Relaxed crystal structures

TaNi9Ga2 (P4/mmm), relaxed in r2SCAN:
{"group": "P4/mmm", "cell": {"a": 3.586, "c": 10.597}, "sites": [["Ta", "1a", 0, 0, 0], ["Ni", "1c", 0.5, 0.5, 0], ["Ni", "2e", 0, 0.5, 0.5], ["Ni", "2h", 0.5, 0.5, 0.3363], ["Ni", "4i", 0, 0.5, 0.1707], ["Ga", "2g", 0, 0, 0.3383]]}

Mn2Ni3Ga (P-3m1), relaxed in r2SCAN:
{"group": "P-3m1", "cell": {"a": 5.177, "c": 6.202}, "sites": [["Mn", "1a", 0, 0, 0], ["Mn", "3e", 0.5, 0, 0], ["Ga", "2d", "1/3", "2/3", 0.3558], ["Ni", "6i", 0.835, 0.165, 0.3289]]}

Mn2Ni2GaAs (P21/m), relaxed in r2SCAN:
{"group": "P2_1/m", "cell": {"a": 6.121, "b": 3.854, "c": 6.942, "beta": 89.28}, "sites": [["Mn", "2e", 0.0199, 0.25, 0.1921], ["Mn", "2e", 0.5119, 0.25, 0.3173], ["Ni", "2e", 0.1632, 0.25, 0.5654], ["Ni", "2e", 0.6482, 0.25, 0.9428], ["Ga", "2e", 0.7773, 0.25, 0.6175], ["As", "2e", 0.2689, 0.25, 0.8816]]}

La2Mn3Ni4Ga3 (P6/mmm), relaxed in r2SCAN:
{"group": "P6/mmm", "cell": {"a": 5.331, "c": 8.121}, "sites": [["Mn", "3f", 0.5, 0, 0], ["Ga", "3g", 0.5, 0, 0.5], ["La", "2e", 0, 0, 0.2576], ["Ni", "4h", "1/3", "2/3", 0.2483]]}

Sc2MnNi2Ga (P-3m1), relaxed in r2SCAN:
{"group": "P-3m1", "cell": {"a": 5.08, "c": 12.108}, "sites": [["Mn", "3e", 0.5, 0, 0], ["Ni", "6i", 0.1663, 0.8337, 0.3398], ["Ga", "1b", 0, 0, 0.5], ["Ga", "2d", "1/3", "2/3", 0.1786], ["Sc", "2c", 0, 0, 0.133], ["Sc", "2d", "1/3", "2/3", 0.7754], ["Sc", "2d", "1/3", "2/3", 0.5355]]}

Mg2MnNi2Ga (C2), relaxed in r2SCAN:
{"group": "C2", "cell": {"a": 8.785, "b": 5.055, "c": 11.838, "beta": 90.36}, "sites": [["Mg", "4c", 0.0004, 0, 0.8586], ["Mg", "4c", 0.1663, 0.5093, 0.7713], ["Mg", "4c", 0.167, 0.5076, 0.5362], ["Mn", "2a", 0, 0.4778, 0], ["Mn", "4c", 0.2497, 0.775, 0.0031], ["Ni", "4c", 0.0829, 0.2562, 0.3394], ["Ni", "4c", 0.0834, 0.759, 0.3412], ["Ni", "4c", 0.166, 0.0068, 0.6598], ["Ga", "2b", 0, 0.0098, 0.5], ["Ga", "4c", 0.1664, 0.5117, 0.1812]]}

Sc6Mn3Ni7Ga2 (C2/m), relaxed in r2SCAN:
{"group": "C2/m", "cell": {"a": 8.457, "b": 5.075, "c": 12.264, "beta": 91.37}, "sites": [["Sc", "4i", -0.0076, 0, 0.8678], ["Sc", "4i", 0.6585, 0, 0.7859], ["Sc", "4i", 0.665, 0, 0.5391], ["Mn", "2b", 0, 0.5, 0], ["Mn", "4e", 0.25, 0.25, 0], ["Ni", "8j", 0.0871, 0.2495, 0.336], ["Ga", "4i", 0.1637, 0, 0.6641], ["Ni", "2c", 0, 0, 0.5], ["Ni", "4i", 0.6734, 0, 0.1678]]}

Sc6Mn3Ni6Ir2Ga (P-3m1), relaxed in r2SCAN:
{"group": "P-3m1", "cell": {"a": 4.98, "c": 12.414}, "sites": [["Mn", "3e", 0.5, 0, 0], ["Ni", "6i", 0.168, 0.832, 0.3422], ["Ga", "1b", 0, 0, 0.5], ["Ir", "2d", "1/3", "2/3", 0.1745], ["Sc", "2c", 0, 0, 0.1373], ["Sc", "2d", "1/3", "2/3", 0.7797], ["Sc", "2d", "1/3", "2/3", 0.5412]]}

Y6Mn3Ni7Ga2 (C2/m), relaxed in r2SCAN:
{"group": "C2/m", "cell": {"a": 8.876, "b": 5.29, "c": 12.84, "beta": 92.23}, "sites": [["Y", "4i", -0.0076, 0, 0.8654], ["Y", "4i", 0.6564, 0, 0.7827], ["Y", "4i", 0.6649, 0, 0.5372], ["Mn", "2b", 0, 0.5, 0], ["Mn", "4e", 0.25, 0.25, 0], ["Ni", "8j", 0.0881, 0.2482, 0.3373], ["Ga", "4i", 0.1639, 0, 0.663], ["Ni", "2c", 0, 0, 0.5], ["Ni", "4i", 0.6726, 0, 0.1697]]}

Sc6Mn3Ni6RuGa2 (C2/m), relaxed in r2SCAN:
{"group": "C2/m", "cell": {"a": 8.426, "b": 5.066, "c": 12.506, "beta": 91.34}, "sites": [["Sc", "4i", -0.0073, 0, 0.8681], ["Sc", "4i", 0.6588, 0, 0.787], ["Sc", "4i", 0.6668, 0, 0.5395], ["Mn", "2b", 0, 0.5, 0], ["Mn", "4e", 0.25, 0.25, 0], ["Ni", "8j", 0.0838, 0.2493, 0.3298], ["Ga", "4i", 0.1699, 0, 0.6694], ["Ru", "2c", 0, 0, 0.5], ["Ni", "4i", 0.6741, 0, 0.1639]]}
